Relaxed structures: amorphous In55Zn26W19 oxide

A learned potential made each cell by melting and quenching, and DFT then relaxed it at 0 K.

A cell of the glass, with its volume free (In20O61W7Zn10), relaxed in r2SCAN+rVV10:
98
Lattice="10.8049 0 0 0 10.8049 0 0 0 10.8049" pbc="T T T"
O 7.908 6.829 0.127
O 10.757 1.803 0.163
O 10.071 5.111 0.519
In 3.295 5.383 0.522
O 8.172 1.642 0.727
O 2.126 3.709 0.784
In 9.607 0.212 1.103
O 7.721 4.287 1.11
Zn 0.685 7.883 1.251
O 3.858 10.083 1.357
Zn 3.572 2.376 1.539
W 6.584 2.786 1.617
Zn 3.744 8.143 1.6
W 8.699 6.046 1.703
In 6.02 9.922 1.876
O 5.055 3.666 1.976
O 1.307 6.146 1.965
O 9.621 7.644 2.049
In 0.615 4.14 2.126
O 5.913 1.152 2.281
O 3.847 6.257 2.335
O 8.065 10.113 2.408
O 2.01 8.374 2.645
O 0.177 10.362 2.564
O 7.314 6.243 2.812
In 2.338 10.546 2.779
O 9.685 5.15 3.048
O 5.355 8.314 3.04
O 2.713 1.804 3.121
O 10.52 2.605 3.142
O 7.551 2.739 3.29
In 5.443 6.155 3.672
W 2.089 6.62 3.668
In 9.281 8.999 3.723
Zn 7.413 0.764 3.938
O 2.076 4.775 3.901
Zn 10.722 0.964 4.029
In 9.144 3.597 4.327
O 3.525 10.009 4.38
In 3.263 3.124 4.684
O 4.928 4.458 4.66
O 0.753 7.131 4.701
O 3.51 7.342 4.658
O 9.168 0.046 4.761
O 6.249 9.999 4.757
W 4.78 8.898 4.974
O 1.334 0.616 5.378
O 9.002 7.931 5.429
O 5.844 7.216 5.64
O 7.044 1.586 5.793
O 8.045 4.448 5.836
In 6.17 3.488 5.965
O 4.44 2.178 6.123
O 10.005 2.333 6.053
O 1.748 3.145 6.22
Zn 10.552 7.197 6.454
O 2.94 5.423 6.64
In 5.467 0.455 6.718
In 8.674 0.715 6.743
O 4.606 9.34 6.72
O 0.029 5.223 6.765
W 0.961 1.524 6.865
In 7.527 8.049 6.869
Zn 4.89 6.222 7.169
In 9.257 3.827 7.416
W 1.662 4.705 7.597
O 1.08 8.322 7.649
O 7.398 10.088 7.603
O 10.515 0.271 7.67
O 5.769 4.483 7.786
O 2.17 1.123 8.086
O 3.654 7.303 8.182
O 9.301 7.559 8.15
O 0.359 3.126 8.345
O 6.484 7.323 8.523
O 8.395 2.106 8.558
O 5.343 1.033 8.678
O 2.793 3.727 8.755
In 10.259 9.317 8.763
O 1.323 5.94 8.959
In 4.737 3.039 9.125
O 8.712 4.824 9.136
W 2.3 7.989 9.053
O 2.797 9.652 9.402
In 6.759 5.521 9.529
Zn 10.126 6.312 9.572
In 7.231 0.707 9.658
In 1.658 2.292 9.941
Zn 7.354 8.496 9.912
O 4.937 4.922 10.24
O 0.445 8.112 10.198
O 8.854 9.999 10.162
Zn 4.243 10.703 10.173
In 9.205 3.175 10.434
O 3.547 1.693 10.567
O 6.19 2.531 10.615
O 6.12 9.886 10.584
O 2.908 7.343 10.771

A cell of the glass, with its volume free (In20O60W7Zn9), relaxed in r2SCAN+rVV10:
96
Lattice="10.8369 0 0 0 10.8369 0 0 0 10.8369" pbc="T T T"
W 1.227 3.831 0.343
O 5.886 0.268 0.387
O 10.428 2.988 0.552
Zn 4.871 4.345 0.636
O 2.048 2.242 0.784
O 4.962 8.497 1.205
In 2.881 9.169 1.338
O 9.026 9.347 1.33
In 6.941 9.507 1.304
O 1.977 4.969 1.479
Zn 4.76 1.412 1.586
In 8.67 3.097 1.679
O 0.858 10.007 1.676
O 4.262 3.207 1.945
Zn 8.194 6.441 1.887
O 9.49 1.013 2.048
O 6.715 2.079 2.016
O 10.441 7.334 2.147
O 3.619 0.042 2.347
O 6.943 7.73 2.448
O 5.199 5.604 2.524
W 10.077 10.266 2.51
O 8.964 4.919 2.647
O 3.278 7.68 2.822
W 5.07 7.337 2.876
Zn 3.016 4.225 3
In 2.102 0.889 3.31
O 6.862 10.577 3.32
O 1.71 2.854 3.538
W 6.884 1.522 3.746
O 8.404 2.574 3.759
W 10.597 6.926 3.92
O 9.212 9.436 4.036
O 0.326 0.137 4.069
O 0.728 5.464 4.068
O 5.32 2.227 4.317
Zn 8.488 4.467 4.452
O 5.424 7.591 4.626
O 3.46 5.131 4.714
O 0.639 8.17 4.802
O 9.093 6.65 4.87
In 0.566 3.466 5.036
In 5.231 4.174 5.166
O 2.845 0.544 5.338
In 7.614 9.801 5.426
O 7 5.028 5.486
O 7.451 1.233 5.604
Zn 10.657 9.832 5.62
O 9.595 3.706 5.88
O 2.991 7.68 5.92
O 5.561 10.216 5.862
O 1.634 4.59 6.422
W 2.981 5.995 6.412
O 0.777 1.876 6.565
In 5.068 8.363 6.597
O 4.661 3.102 6.847
In 8.059 6.307 6.779
O 9.211 10.543 6.838
W 2.038 0.644 6.898
In 5.612 1.225 6.911
O 7.333 8.275 6.93
In 8.923 2.061 7.022
O 4.657 5.798 7.044
O 1.323 9.826 7.119
O 3.565 0.875 7.897
O 7.103 2.636 7.997
O 9.696 5.984 7.998
O 2.209 6.244 8.121
In 0.55 4.774 8.166
O 6.378 0.039 8.482
In 5.486 4.175 8.461
O 7.044 5.562 8.51
O 4.349 8.244 8.536
O 9.969 3.167 8.586
In 8.39 9.69 8.707
O 1.191 0.852 9.047
O 10.244 8.827 9.423
In 1.332 9.586 9.371
O 2.045 3.693 9.506
In 8.76 4.73 9.527
Zn 3.338 6.883 9.621
In 5.118 9.746 9.71
O 8.774 0.654 9.763
Zn 10.387 1.625 9.764
In 3.062 1.653 9.86
In 6.925 1.664 9.928
O 4.902 2.705 9.943
Zn 6.59 6.837 9.951
O 4.876 5.698 10.132
O 6.996 8.714 10.066
O 0.175 5.29 10.299
O 3.168 10.35 10.324
O 1.874 7.91 10.623
O 7.606 3.518 10.775
O 8.488 6.436 10.825
In 10.486 7.293 10.798

A cell of the glass, with its volume free (In20O61W7Zn10), relaxed in r2SCAN+rVV10:
98
Lattice="11.0283 0 0 0 11.0283 0 0 0 11.0283" pbc="T T T"
O 10.028 3.599 0.214
O 4.543 3.599 0.41
O 2.198 6.039 0.522
O 10.381 6.466 0.626
O 4.966 1.045 0.734
In 6.483 7.082 0.737
In 5.314 10.101 0.723
O 9.896 9.792 0.851
In 8.587 4.881 0.979
In 3.084 2.046 1.116
O 3.586 9.1 1.145
O 1.52 3.538 1.214
W 8.811 0.118 1.44
O 0.949 8.482 1.483
O 8.316 7.931 1.594
W 10.223 7.958 1.623
O 6.747 5.275 1.707
Zn 10.785 2.996 2.027
O 7.153 10.582 1.998
O 1.839 0.645 2.063
O 9.555 1.521 2.219
Zn 5.368 4.158 2.387
Zn 2.25 9.797 2.388
O 5.791 8.062 2.508
O 9.556 4.424 2.75
O 4.051 5.962 2.792
O 3.701 3.085 2.911
In 2.272 4.632 2.889
Zn 7.473 8.819 3.161
O 10.189 7.588 3.348
O 9.397 10.357 3.384
O 0.833 3.132 3.828
W 4.704 7.247 3.902
In 1.257 1.07 4.007
O 1.225 5.955 4.02
O 3.902 8.844 4.074
O 1.386 9.718 4.173
O 5.914 3.778 4.284
In 10.546 4.73 4.446
In 4.496 2.267 4.696
O 3.175 0.705 4.752
In 0.677 7.825 4.82
O 6.269 6.87 4.86
O 7.738 9.272 4.976
W 9.294 10.486 5.19
O 10.656 0.824 5.353
O 3.855 6.598 5.451
In 2.991 9.872 5.695
O 10.28 6.408 5.847
In 5.494 4.988 5.901
O 3.624 3.705 6.034
O 10.226 9.181 6.015
O 5.766 1.47 6.122
O 8.256 0.446 6.248
Zn 6.632 8.343 6.23
O 10.319 3.947 6.445
O 1.74 8.368 6.621
In 7.433 2.3 7.046
O 5.02 9.302 6.95
Zn 10.921 1.878 7.092
O 7.092 4.339 7.153
O 1.604 5.433 7.203
Zn 3.029 6.845 7.227
O 2.98 0.142 7.407
W 10.866 5.494 7.38
O 1.664 2.652 7.496
In 5.064 0.293 7.658
O 4.485 5.217 7.838
W 3.12 3.612 7.85
O 6.808 7.369 7.945
In 0.139 9.088 7.947
O 0.609 0.167 8.144
O 9.247 1.938 8.154
O 10.418 7.112 8.354
O 4.313 2.438 8.546
O 6.661 1.014 8.776
O 9.283 9.616 8.787
O 10.505 4.589 8.942
In 6.484 5.305 8.947
In 5.046 8.291 8.94
Zn 8.51 0.277 8.985
O 3.112 7.614 8.978
W 2.215 10.989 9.139
In 8.444 7.865 9.217
O 2.471 4.374 9.422
O 3.989 10.335 9.547
Zn 9.173 3.145 9.605
O 1.35 9.491 9.823
O 7.306 3.652 10.046
O 2.197 1.347 10.221
In 5.789 2.286 10.327
O 7.977 6.238 10.312
O 5.189 6.418 10.266
O 6.438 8.892 10.463
In 0.74 4.763 10.72
Zn 3.77 5.197 10.712
O 8.389 0.851 10.9
In 2.394 7.976 10.92

A cell of the glass, with its volume free (In22O64W7Zn10), relaxed in r2SCAN+rVV10:
103
Lattice="11.1404 0 0 0 11.1404 0 0 0 11.1404" pbc="T T T"
In 9.639 1.691 0.028
O 3.471 2.983 0.059
In 2.383 4.727 0.277
O 3.597 9.284 0.254
Zn 1.782 8.562 0.587
O 6.007 7.855 0.684
O 6.489 2.248 0.913
O 9.052 3.534 0.88
O 6.951 5.172 1.134
O 2.443 6.701 1.11
W 6.338 0.476 1.237
Zn 0.502 10.922 1.238
O 8.36 0.459 1.312
Zn 10.345 4.899 1.288
In 8.637 9.393 1.577
O 10.901 1.457 1.878
O 1.087 4.246 1.865
Zn 6.582 6.727 2.104
O 1.861 9.92 2.128
Zn 3.883 9.94 2.138
O 4.747 0.708 2.164
In 7.406 3.494 2.295
O 6.761 10.161 2.368
O 10.492 6.34 2.572
O 10.372 9.892 2.586
Zn 0.913 2.601 2.937
In 1.358 6.037 2.945
O 8.083 7.874 2.875
In 9.637 0.616 3.439
O 2.646 1.879 3.372
O 5.389 3.411 3.417
O 4.647 9.132 3.661
O 8.027 1.971 3.826
In 0.825 9.252 3.841
O 7.956 4.74 3.896
O 5.937 6.742 3.939
O 2.103 7.672 3.866
W 4.316 2.03 4.011
In 9.118 6.551 4.116
In 6.709 8.935 4.155
O 10.877 2.24 4.548
In 4.013 7.418 4.583
O 5.26 0.644 4.691
O 8.431 10.349 4.75
O 1.137 5.128 4.872
In 5.996 4.913 5.017
In 9.051 3.373 5.226
O 11.105 10.504 5.231
In 7.256 0.718 5.543
O 11.047 7.571 5.471
O 3.992 2.743 5.61
O 4.117 5.558 5.588
O 9.753 5.258 5.763
O 8.354 7.644 5.793
O 6.265 9.64 6.137
In 0.502 1.195 6.187
In 9.688 9.235 6.247
O 2.486 0.503 6.345
W 0.435 5.967 6.301
O 8.944 1.752 6.524
O 3.864 8.318 6.464
O 7.261 4.258 6.558
Zn 2.687 9.77 6.894
O 6.075 7.034 7.128
In 4.252 1.191 7.172
O 6.271 1.413 7.182
O 1.877 6.45 7.208
In 8.197 6.045 7.291
O 0.362 4.135 7.356
W 5.532 8.761 7.544
In 3.909 6.122 7.591
O 1.077 9.314 7.76
O 10.42 6.337 7.991
O 0.053 0.698 8.123
In 7.746 2.531 8.143
O 4.341 10.267 8.062
O 3.908 4.109 8.258
O 9.705 9.443 8.324
O 9.009 4.158 8.753
O 6.767 9.298 8.775
O 4.41 7.655 8.946
W 10.968 4.476 9.094
W 0.588 10.416 9.137
O 4.394 1.692 9.224
O 7.949 6.639 9.303
Zn 8.379 10.465 9.389
O 8.327 1.189 9.614
O 6.419 3.639 9.624
In 10.001 7.641 9.648
O 1.401 5.204 9.659
O 2.145 10.999 9.728
W 4.588 3.43 9.784
O 11.057 2.965 10.012
Zn 4.063 10.622 9.992
Zn 6.993 8.014 10.26
O 0.547 8.69 10.295
In 7.977 4.887 10.534
O 4.319 5.252 10.579
O 10.161 5.657 10.589
O 10.7 11.04 10.682
O 8.678 8.925 10.762
O 5.856 10.893 10.845
In 4.237 7.306 11.002

A cell of the glass, with its volume free (In20O60W7Zn9), relaxed in r2SCAN+rVV10:
96
Lattice="10.6354 0 0 0 10.6354 0 0 0 10.6354" pbc="T T T"
O 3.949 2.763 0.148
O 2.353 0.581 0.231
O 9.163 0.806 0.261
Zn 10.258 4.965 0.387
O 4.977 0.332 0.537
O 3.988 5.557 0.537
In 2.33 4.172 0.618
O 9.163 8.588 0.643
In 5.594 4.145 0.757
W 8.159 6.982 0.833
In 0.354 1.494 0.897
Zn 5.291 8.758 0.959
O 7.976 5.114 1.11
O 6.928 2.599 1.184
O 2.126 7.844 1.251
W 0.422 8.377 1.407
W 3.706 1.107 1.607
O 6.909 9.857 1.635
O 10.372 3.465 1.711
O 10.191 6.687 1.696
O 2.148 2.348 1.911
O 0.359 10.227 1.915
Zn 3.363 6.545 2.143
In 8.358 3.405 2.411
O 7.456 7.335 2.408
O 2.054 5.198 2.63
O 4.678 7.87 2.564
O 3.146 10.41 2.727
O 4.662 2.071 2.782
O 5.594 4.731 2.874
O 8.092 1.138 3.409
Zn 6.027 6.534 3.406
O 0.626 8.371 3.363
W 7.245 10.198 3.352
In 1.354 3.363 3.525
In 1.138 10.355 3.919
O 0.38 1.631 4.032
O 8.337 9.037 4.118
In 0.948 6.551 4.193
O 5.697 10.242 4.227
In 4.039 8.892 4.337
In 5.005 3.48 4.407
O 8.702 3.503 4.403
O 7.563 6.098 4.857
O 3.03 3.045 5.033
O 0.698 4.64 4.998
O 2.761 7.258 4.953
O 5.443 7.453 5.141
In 9.31 1.523 5.2
O 2.696 10.207 5.422
O 6.087 2.133 5.603
O 10.522 10.159 5.676
O 10.147 6.869 5.767
In 9.333 4.878 5.861
O 5.322 4.86 6.081
In 9.059 8.656 6.073
Zn 3.112 1.331 6.21
O 7.907 0.319 6.339
W 6.518 6.36 6.303
In 2.017 4.21 6.581
Zn 3.524 6.753 6.606
O 9.459 2.826 6.815
W 6.356 1.065 7.04
O 7.356 7.925 7.055
In 1.348 9.464 7.092
O 5.352 10.226 7.231
O 7.757 5.273 7.262
O 1.58 2.348 7.375
O 4.397 2.102 7.563
O 0.215 4.721 7.677
O 5.109 6.935 7.755
Zn 5.044 3.969 7.918
O 3.316 5.02 7.914
O 2.099 7.557 7.892
O 10.118 8.622 7.939
O 2.613 10.519 8.255
W 10.469 2.703 8.363
O 10.28 0.934 8.479
O 6.877 1.916 8.526
In 0.219 6.668 8.524
In 5.974 8.64 8.606
In 2.964 1.755 9.103
Zn 7.893 4.79 9.15
O 7.343 10.016 9.271
O 6.055 4.522 9.422
In 3.386 6.552 9.426
O 9.322 3.456 9.546
In 9.428 9.851 9.52
O 9.176 6.235 9.791
O 1.186 2.827 9.878
Zn 2.588 9.49 9.935
O 4.238 8.46 9.962
O 1.365 5.72 10.148
O 0.705 8.965 10.231
O 6.737 7.479 10.465
In 7.093 0.996 10.58

A cell of the glass, with its volume free (In20O61W7Zn10), relaxed in r2SCAN+rVV10:
98
Lattice="10.9364 0 0 0 10.9364 0 0 0 10.9364" pbc="T T T"
O 3.544 3.291 0.033
W 9.931 4.183 0.162
In 5.134 4.705 0.275
O 2.121 6.737 0.418
O 9.303 2.537 0.454
O 0.701 4.096 0.658
Zn 0.781 8.326 0.822
O 9.426 10.822 0.851
In 1.937 2.38 1.046
O 9.907 7.936 0.979
Zn 7.344 2.522 1.19
O 8.969 5.247 1.18
O 7.095 9.301 1.68
O 4.878 0.631 1.762
O 4.923 6.075 1.806
Zn 3.431 7.181 1.872
Zn 3.681 10.108 1.887
O 6.017 3.607 2.013
O 2.174 8.906 2.05
W 9.565 0.625 2.46
O 0.127 1.637 2.533
In 9.333 6.754 2.596
O 8.088 1.563 2.831
O 2.778 1.918 2.824
O 4.661 8.678 2.938
In 4.811 2.259 3.132
Zn 6.111 5.406 3.072
O 7.39 7.146 3.15
W 6.419 8.782 3.28
O 2.524 6.429 3.563
O 9.728 10.226 3.611
O 9.338 4.776 3.812
O 10.836 7.349 3.789
In 1.558 8.471 3.997
O 6.765 10.343 4.085
O 4.048 4.121 4.222
In 1.428 1.713 4.359
O 1.842 10.485 4.523
O 1.443 3.817 4.552
O 6.799 4.756 4.719
W 2.608 5.162 4.825
O 5.57 2.023 5.06
O 6.122 8.038 5.171
W 8.553 4.525 5.387
In 7.271 0.896 5.451
O 10.808 1.08 5.567
O 8.478 2.646 5.552
Zn 10.632 6.849 5.645
O 2.911 8.57 5.608
Zn 10.145 10.21 5.58
O 8.747 6.402 5.771
O 2.907 1.293 5.968
In 5.396 3.974 6.072
O 1.409 5.928 6.086
O 3.971 5.626 6.159
W 2.744 10.428 6.236
O 0.031 8.655 6.283
O 8.348 10.161 6.426
In 4.528 7.636 6.544
O 10.079 4.292 6.579
In 7.723 8.117 6.562
O 4.472 10.205 6.752
In 10.301 2.251 7.107
O 7.331 4.479 7.259
Zn 4.852 1.121 7.426
O 6.769 1.14 7.509
O 1.683 10.393 7.694
O 4.812 3.09 7.841
In 0.637 4.93 7.868
O 6.142 7.403 7.858
O 1.157 2.918 8.076
O 8.921 7.549 8.216
In 10.773 8.594 8.361
Zn 8.047 10.817 8.376
O 3.428 8.066 8.451
O 9.149 1.728 8.695
In 7.146 2.846 8.71
O 0.791 6.76 8.744
O 2.544 5.122 8.892
In 7.668 6.008 8.891
In 3.056 2.975 8.961
O 3.904 0.944 9.212
O 9.78 4.713 9.384
O 9.633 10.014 9.352
W 2.554 6.857 9.576
O 6.783 9.917 9.684
In 2.494 10.448 9.72
In 5.499 8.179 9.778
O 1.383 8.746 9.942
Zn 10.257 0.823 10.1
O 6.876 4.445 10.057
O 4.35 6.378 10.074
O 6.809 1.774 10.482
O 1.218 0.984 10.613
O 7.194 7.239 10.554
In 5.45 0.326 10.697
O 4.142 9.544 10.838
In 8.391 8.933 10.856
